Relaxed structures: I4/mcm Zr2Si(101) on P63/mmc BN(0001)

3 cells of Zr2Si(101) on 16 of BN(0001), with [10-1] along [10-10]; the film is strained by +2.4% and +0.8% in the plane and −0.5% along its normal. The learned potential PET-MAD placed the film on the substrate, for up to three pairs of terminations. DFT then relaxed up to 6 Å on each side of the interface, with the rest of the substrate held and the rest of the film rigid, and the same atoms of each slab alone.

The interface (96 B, 96 N, 18 Si and 36 Zr atoms), relaxed in r2SCAN+rVV10:
246
Lattice="-7.5069 4.3341 0 -8.758 -6.5011 0 0 0 43.2" pbc="T T F"
N -9.993 -5.779 6.506
B -11.244 -5.056 6.507
B -8.741 -5.056 6.507
N -13.746 -3.612 6.506
N -11.244 -3.611 6.506
N -8.741 -3.612 6.506
N -6.239 -3.612 6.506
B -14.997 -2.889 6.507
B -12.495 -2.889 6.507
B -9.992 -2.889 6.507
B -7.49 -2.889 6.507
B -4.988 -2.889 6.507
N -14.997 -1.444 6.506
N -12.495 -1.444 6.506
N -9.993 -1.444 6.506
N -7.49 -1.444 6.506
N -4.988 -1.444 6.506
N -2.486 -1.444 6.506
B -13.746 -0.722 6.507
B -11.244 -0.722 6.507
B -8.741 -0.722 6.507
B -6.239 -0.722 6.507
B -3.737 -0.722 6.507
B -1.234 -0.722 6.507
N -11.244 0.723 6.506
N -8.742 0.723 6.506
N -6.239 0.723 6.506
N -3.737 0.723 6.506
B -9.992 1.445 6.507
B -7.49 1.445 6.507
B -4.988 1.445 6.507
N -7.49 2.89 6.506
N -8.768 -5.066 9.829
B -11.27 -3.621 9.829
B -8.768 -3.621 9.829
B -6.265 -3.621 9.829
N -12.521 -2.898 9.829
N -10.019 -2.898 9.829
N -7.517 -2.899 9.829
N -5.014 -2.899 9.829
B -15.023 -1.454 9.829
B -12.521 -1.454 9.829
B -10.019 -1.454 9.829
B -7.516 -1.454 9.829
B -5.014 -1.454 9.829
B -2.512 -1.454 9.829
N -13.772 -0.731 9.829
N -11.27 -0.732 9.829
N -8.768 -0.732 9.829
N -6.265 -0.731 9.829
N -3.763 -0.732 9.829
N -1.261 -0.732 9.829
B -11.27 0.713 9.829
B -8.768 0.713 9.829
B -6.265 0.713 9.829
B -3.763 0.713 9.829
B -1.261 0.713 9.829
N -10.019 1.436 9.829
N -7.517 1.436 9.829
N -5.014 1.436 9.829
N -2.512 1.436 9.829
B -7.516 2.88 9.829
B -5.014 2.88 9.829
N -6.266 3.603 9.829
B -8.758 -5.056 13.198
N -11.26 -3.612 13.198
N -8.758 -3.612 13.198
N -6.256 -3.612 13.198
B -12.511 -2.889 13.198
B -10.009 -2.889 13.198
B -7.507 -2.889 13.198
B -5.005 -2.889 13.198
N -15.014 -1.445 13.198
N -12.511 -1.445 13.198
N -10.009 -1.445 13.198
N -7.507 -1.445 13.198
N -5.005 -1.445 13.198
N -2.502 -1.445 13.198
B -13.763 -0.722 13.198
B -11.26 -0.722 13.198
B -8.758 -0.722 13.198
B -6.256 -0.722 13.198
B -3.753 -0.722 13.198
B -1.251 -0.722 13.198
N -11.26 0.722 13.198
N -8.758 0.722 13.198
N -6.256 0.722 13.198
N -3.753 0.722 13.198
N -1.251 0.722 13.198
B -10.009 1.445 13.198
B -7.507 1.445 13.198
B -5.005 1.445 13.198
B -2.502 1.445 13.198
N -7.507 2.889 13.198
N -5.005 2.889 13.198
B -6.256 3.612 13.198
N -8.758 -5.056 16.434
B -11.26 -3.612 16.434
B -8.758 -3.612 16.434
B -6.256 -3.612 16.434
N -12.511 -2.889 16.434
N -10.009 -2.889 16.434
N -7.507 -2.889 16.434
N -5.005 -2.889 16.434
B -15.014 -1.445 16.434
B -12.511 -1.445 16.434
B -10.009 -1.445 16.434
B -7.507 -1.445 16.434
B -5.005 -1.445 16.434
B -2.502 -1.445 16.434
N -13.763 -0.722 16.434
N -11.26 -0.722 16.434
N -8.758 -0.722 16.434
N -6.256 -0.722 16.434
N -3.753 -0.722 16.434
N -1.251 -0.722 16.434
B -11.26 0.722 16.434
B -8.758 0.722 16.434
B -6.256 0.722 16.434
B -3.753 0.722 16.434
B -1.251 0.722 16.434
N -10.009 1.445 16.434
N -7.507 1.445 16.434
N -5.005 1.445 16.434
N -2.502 1.445 16.434
B -7.507 2.889 16.434
B -5.005 2.889 16.434
N -6.256 3.612 16.434
B -8.773 -5.053 19.713
N -11.273 -3.607 19.714
N -8.773 -3.608 19.72
N -6.271 -3.609 19.718
B -12.524 -2.886 19.717
B -10.023 -2.885 19.722
B -7.521 -2.887 19.718
B -5.02 -2.886 19.718
N -15.028 -1.441 19.717
N -12.525 -1.441 19.726
N -10.022 -1.44 19.721
N -7.522 -1.441 19.721
N -5.019 -1.441 19.711
N -2.518 -1.441 19.708
B -13.776 -0.719 19.722
B -11.274 -0.718 19.721
B -8.772 -0.717 19.717
B -6.27 -0.719 19.715
B -3.768 -0.718 19.709
B -1.266 -0.718 19.708
N -11.275 0.726 19.718
N -8.773 0.727 19.712
N -6.27 0.727 19.712
N -3.767 0.726 19.711
N -1.266 0.727 19.712
B -10.024 1.449 19.712
B -5.018 1.448 19.71
B -2.516 1.45 19.714
B -7.521 1.45 19.709
N -7.521 2.895 19.704
N -5.018 2.893 19.714
B -6.269 3.615 19.713
N -10.081 -2.865 22.916
N -5.079 -2.864 22.93
N -7.578 1.472 22.917
N -2.569 1.471 22.947
N -6.322 3.64 22.901
B -11.327 -3.587 23.008
B -6.323 -3.581 23.02
N -7.577 -2.858 23.047
B -15.072 -1.425 22.995
B -7.577 -1.417 23.049
B -5.075 -1.425 23.005
B -2.572 -1.417 22.975
N -13.83 -0.694 23.021
N -6.326 -0.689 23.031
N -3.824 -0.694 22.982
N -1.324 -0.697 22.958
B -3.813 0.75 22.991
B -1.33 0.744 23.016
B -11.338 0.762 23.047
B -8.822 0.755 23.005
B -6.335 0.754 22.991
N -10.078 1.472 23.011
B -7.574 2.916 22.952
B -5.076 2.923 23.024
N -8.825 -5.035 23.135
B -8.834 -3.574 23.051
N -12.582 -2.861 23.077
B -12.583 -1.418 23.108
B -10.075 -1.431 23.05
N -8.83 -0.694 23.062
N -5.073 1.47 23.064
N -11.324 -0.689 23.17
Zr -8.466 -5.267 25.922
Zr -10.532 -0.21 25.871
Zr -5.129 0.482 25.884
Si -10.199 -3.021 26.224
Si -4.784 -2.326 26.227
Si -6.874 2.747 26.227
Zr -13.04 -2.667 26.648
Zr -7.623 -1.951 26.678
Zr -2.194 -1.224 26.668
Zr -6.013 -4.319 27.812
Zr -8.088 0.741 27.815
Zr -2.673 1.469 27.799
Si -8.84 -3.864 28.242
Si -10.922 1.183 28.222
Si -5.499 1.911 28.216
Zr -10.592 -1.613 28.609
Zr -5.169 -0.896 28.611
Zr -7.261 4.16 28.618
Zr -13.087 -2.644 29.906
Zr -7.665 -1.917 29.909
Zr -2.243 -1.2 29.908
Si -7.336 -4.726 30.297
Si -9.42 0.33 30.295
Si -3.998 1.053 30.29
Zr -10.158 -4.328 30.685
Zr -12.24 0.726 30.679
Zr -6.817 1.448 30.677
Zr -10.568 -1.671 31.959
Zr -5.146 -0.949 31.959
Zr -7.231 4.107 31.959
Si -13.394 -1.259 32.341
Si -7.972 -0.537 32.341
Si -2.55 0.186 32.341
Zr -7.638 -3.345 32.724
Zr -9.724 1.711 32.724
Zr -4.302 2.434 32.724
Zr -10.153 -4.352 34.027
Zr -12.239 0.705 34.027
Zr -6.817 1.427 34.027
Si -11.924 -2.105 34.387
Si -6.503 -1.382 34.387
Si -1.081 -0.66 34.387
Zr -14.749 -1.668 34.807
Zr -9.327 -0.946 34.807
Zr -3.905 -0.224 34.807
Zr -7.702 -3.285 35.991
Zr -9.787 1.771 35.991
Zr -4.366 2.494 35.991
Si -10.542 -2.953 36.473
Si -5.12 -2.23 36.473
Si -7.205 2.826 36.473
Zr -12.21 -0.681 36.681
Zr -6.788 0.041 36.681
Zr -1.367 0.764 36.681

The strained slab of I4/mcm Zr2Si(101) alone (18 Si and 36 Zr atoms), relaxed in r2SCAN+rVV10:
54
Lattice="-7.5069 4.3341 0 -8.758 -6.5011 0 0 0 24" pbc="T T F"
Zr -8.598 -5.213 6.629
Zr -10.683 -0.157 6.629
Zr -5.261 0.566 6.629
Si -10.333 -2.966 6.853
Si -4.912 -2.244 6.853
Si -6.997 2.813 6.853
Zr -13.158 -2.613 7.328
Zr -7.737 -1.891 7.328
Zr -2.315 -1.169 7.329
Zr -6.115 -4.249 8.492
Zr -8.201 0.808 8.492
Zr -2.779 1.53 8.492
Si -8.938 -3.797 8.926
Si -11.024 1.259 8.926
Si -5.602 1.981 8.927
Zr -10.707 -1.552 9.288
Zr -5.286 -0.83 9.288
Zr -7.371 4.227 9.288
Zr -13.2 -2.571 10.592
Zr -7.778 -1.848 10.592
Zr -2.357 -1.126 10.591
Si -7.453 -4.651 10.971
Si -9.539 0.405 10.971
Si -4.117 1.127 10.971
Zr -10.272 -4.254 11.363
Zr -4.851 -3.531 11.363
Zr -6.936 1.525 11.363
Zr -10.682 -1.595 12.643
Zr -5.261 -0.873 12.643
Zr -7.346 4.184 12.643
Si -13.508 -1.183 13.024
Si -8.086 -0.46 13.024
Si -2.665 0.262 13.024
Zr -7.753 -3.269 13.407
Zr -9.838 1.787 13.407
Zr -4.416 2.51 13.407
Zr -10.268 -4.276 14.71
Zr -4.846 -3.553 14.71
Zr -6.931 1.503 14.71
Si -12.039 -2.028 15.07
Si -6.617 -1.306 15.07
Si -1.195 -0.584 15.07
Zr -14.863 -1.592 15.49
Zr -9.441 -0.87 15.49
Zr -4.02 -0.147 15.49
Zr -7.816 -3.209 16.674
Zr -9.902 1.847 16.674
Zr -4.48 2.57 16.674
Si -10.656 -2.877 17.156
Si -5.234 -2.154 17.156
Si -7.32 2.902 17.156
Zr -12.324 -0.605 17.365
Zr -6.903 0.118 17.365
Zr -1.481 0.84 17.365
